Relaxed structures: R-3m KLuS2(10-14) on F-43m InP(110)

3 cells of KLuS2(10-14) on 4 of InP(110), with [20-2-1] along [1-10]; the film is strained by −0.1% and −2.7% in the plane and +0.8% along its normal. The learned potential PET-MAD placed the film on the substrate, for up to three pairs of terminations. DFT then relaxed up to 6 Å on each side of the interface, with the rest of the substrate held and the rest of the film rigid, and the same atoms of each slab alone.

The interface (44 In, 21 K, 21 Lu, 44 P and 42 S atoms), relaxed in r2SCAN+rVV10:
172
Lattice="8.3241 0 0 0 11.772 0 0 0 56" pbc="T T F"
P 2.079 4.235 7.228
P 6.241 4.235 7.228
P 2.079 10.121 7.228
P 6.241 10.121 7.228
In 4.16 5.468 7.889
In 8.322 5.468 7.889
In 4.16 11.354 7.889
In 8.322 11.354 7.889
In 2.084 2.93 9.449
In 6.246 2.93 9.449
In 2.084 8.816 9.449
In 6.246 8.816 9.449
P 0.002 1.466 9.549
P 4.164 1.466 9.549
P 0.002 7.352 9.549
P 4.164 7.352 9.549
P 2.082 4.383 11.582
P 6.244 4.383 11.582
In 0.002 5.865 11.643
In 4.164 5.865 11.643
P 2.082 10.269 11.582
P 6.244 10.269 11.582
In 0.002 11.752 11.643
In 4.164 11.752 11.643
P 0 1.472 13.689
P 4.162 1.472 13.689
In 2.081 2.943 13.689
In 6.243 2.943 13.689
P 0 7.358 13.689
P 4.162 7.358 13.689
In 2.081 8.829 13.689
In 6.243 8.829 13.689
In 0 0 15.77
In 4.162 0 15.77
P 2.081 4.415 15.77
P 6.243 4.415 15.77
In 0 5.886 15.77
In 4.162 5.886 15.77
P 2.081 10.3 15.77
P 6.243 10.3 15.77
P 0 1.472 17.851
P 4.162 1.472 17.851
In 2.081 2.943 17.851
In 6.243 2.943 17.851
P 0 7.358 17.851
P 4.162 7.358 17.851
In 2.081 8.829 17.851
In 6.243 8.829 17.851
In 0 0 19.932
In 4.162 0 19.932
P 2.081 4.415 19.932
P 6.243 4.415 19.932
In 0 5.886 19.932
In 4.162 5.886 19.932
P 2.081 10.3 19.932
P 6.243 10.3 19.932
P 0 1.472 22.013
P 4.162 1.472 22.013
In 2.081 2.943 22.013
In 6.243 2.943 22.013
P 0 7.358 22.013
P 4.162 7.358 22.013
In 2.081 8.829 22.013
In 6.243 8.829 22.013
In 8.32 5.802 24.027
P 6.231 10.385 24.029
In 0.004 0.056 24.117
P 2.09 4.35 24.142
P 6.227 4.351 24.111
In 4.16 5.838 24.07
P 2.079 10.346 24.071
In 4.143 0.074 24.157
P 8.287 7.4 25.992
In 6.22 8.866 26.044
P 4.189 7.363 26.094
In 2.095 8.752 26.051
P 0 1.532 26.252
In 2.121 2.98 26.341
In 6.184 2.978 26.285
P 4.145 1.423 26.373
In 8.272 5.684 27.797
In 0.009 11.345 27.848
In 4.17 5.936 28.195
In 4.129 11.331 28.204
P 2.021 9.958 28.252
P 6.279 10.039 28.255
P 6.215 4.404 28.375
P 2.06 4.512 28.387
K 6.411 1.603 30.489
S 3.94 7.241 30.481
S 3.997 11.375 30.841
Lu 2.161 9.29 31.005
S 4.006 3.361 31.147
Lu 2.217 5.222 31.161
K 6.366 9.235 31.17
K 6.363 5.345 31.266
S 0.44 7.283 31.254
S 0.416 11.324 31.283
Lu 2.254 1.517 31.406
S 0.389 3.35 31.44
S 2.304 9.296 33.686
S 2.285 5.375 33.832
S 2.277 1.414 33.947
Lu 0.502 7.324 33.995
K 4.638 7.317 33.982
Lu 0.443 11.245 34.015
K 4.68 11.274 33.974
Lu 0.446 3.409 34.071
K 4.655 3.386 34.101
S 7.002 9.27 34.236
S 7.001 1.432 34.251
S 7 5.388 34.266
S 0.565 3.41 36.722
S 0.565 7.334 36.722
S 0.565 11.258 36.722
K 2.908 1.433 36.935
Lu 7.07 1.432 36.935
K 2.908 5.357 36.935
Lu 7.07 5.356 36.935
K 2.908 9.281 36.935
Lu 7.07 9.28 36.935
S 5.252 3.378 37.151
S 5.252 7.302 37.151
S 5.252 11.226 37.151
S 7.134 1.448 39.63
S 7.134 5.372 39.63
S 7.134 9.296 39.63
K 1.152 3.395 39.843
Lu 5.314 3.394 39.843
K 1.152 7.319 39.843
Lu 5.314 7.318 39.843
K 1.152 11.243 39.843
Lu 5.314 11.242 39.843
S 3.496 1.416 40.059
S 3.496 5.34 40.059
S 3.496 9.264 40.059
S 5.378 3.41 42.538
S 5.378 7.334 42.538
S 5.378 11.258 42.538
Lu 3.559 1.432 42.752
K 7.721 1.433 42.751
Lu 3.559 5.356 42.752
K 7.721 5.357 42.751
Lu 3.559 9.28 42.752
K 7.721 9.281 42.751
S 1.741 3.378 42.967
S 1.741 7.302 42.967
S 1.741 11.226 42.967
S 3.622 1.426 45.467
S 3.622 5.35 45.467
S 3.622 9.274 45.467
Lu 1.831 3.389 45.669
K 5.933 3.387 45.68
Lu 1.831 7.313 45.669
K 5.933 7.311 45.68
Lu 1.831 11.237 45.669
K 5.933 11.235 45.68
S 8.299 1.425 45.756
S 8.299 5.349 45.756
S 8.299 9.273 45.756
Lu 8.223 1.425 48.333
Lu 8.223 5.349 48.333
Lu 8.223 9.273 48.333
S 1.762 3.387 48.36
S 1.762 7.311 48.36
S 1.762 11.235 48.36
K 4.146 1.424 48.786
S 6.556 3.387 48.772
K 4.146 5.348 48.786
S 6.556 7.311 48.772
K 4.146 9.272 48.786
S 6.556 11.235 48.772

The strained slab of R-3m KLuS2(10-14) alone (21 K, 21 Lu and 42 S atoms), relaxed in r2SCAN+rVV10:
84
Lattice="8.3241 0 0 0 11.772 0 0 0 32" pbc="T T F"
K 6.467 1.442 7.038
K 6.468 5.367 7.038
K 6.466 9.291 7.045
S 4.038 3.404 7.066
S 4.038 7.328 7.067
S 4.037 11.253 7.066
Lu 2.37 1.443 7.521
S 0.528 3.404 7.492
Lu 2.37 5.366 7.521
S 0.528 7.328 7.493
Lu 2.37 9.29 7.521
S 0.528 11.252 7.493
S 2.309 1.443 10.083
S 2.309 5.367 10.083
S 2.309 9.291 10.083
Lu 0.463 3.405 10.189
K 4.69 3.404 10.169
Lu 0.463 7.329 10.189
K 4.69 7.327 10.17
Lu 0.463 11.253 10.189
K 4.69 11.253 10.17
S 7.012 1.442 10.385
S 7.012 5.366 10.385
S 7.012 9.29 10.385
S 0.554 3.413 12.883
S 0.554 7.337 12.883
S 0.554 11.261 12.883
K 2.897 1.436 13.096
Lu 7.059 1.436 13.097
K 2.897 5.36 13.096
Lu 7.059 5.36 13.097
K 2.897 9.284 13.096
Lu 7.059 9.284 13.097
S 5.241 3.381 13.312
S 5.241 7.306 13.312
S 5.241 11.229 13.312
S 7.123 1.451 15.791
S 7.123 5.375 15.791
S 7.123 9.299 15.791
K 1.141 3.398 16.004
Lu 5.303 3.398 16.005
K 1.141 7.322 16.004
Lu 5.303 7.322 16.005
K 1.141 11.246 16.004
Lu 5.303 11.246 16.005
S 3.485 1.419 16.22
S 3.485 5.343 16.22
S 3.485 9.268 16.22
S 5.367 3.413 18.699
S 5.367 7.337 18.699
S 5.367 11.261 18.699
Lu 3.548 1.436 18.913
K 7.71 1.436 18.912
Lu 3.548 5.36 18.913
K 7.71 5.36 18.912
Lu 3.548 9.284 18.913
K 7.71 9.284 18.912
S 1.73 3.381 19.128
S 1.73 7.306 19.128
S 1.73 11.229 19.128
S 3.611 1.429 21.629
S 3.611 5.353 21.629
S 3.611 9.277 21.629
Lu 1.82 3.393 21.83
K 5.922 3.39 21.841
Lu 1.82 7.317 21.83
K 5.922 7.314 21.841
Lu 1.82 11.241 21.83
K 5.922 11.239 21.841
S 8.288 1.429 21.917
S 8.288 5.353 21.917
S 8.288 9.277 21.917
Lu 8.212 1.429 24.494
S 1.752 3.39 24.521
Lu 8.212 5.353 24.494
S 1.752 7.314 24.521
Lu 8.212 9.277 24.494
S 1.752 11.239 24.521
K 4.135 1.428 24.947
S 6.545 3.391 24.933
K 4.135 5.352 24.947
S 6.545 7.315 24.933
K 4.135 9.276 24.947
S 6.545 11.239 24.933
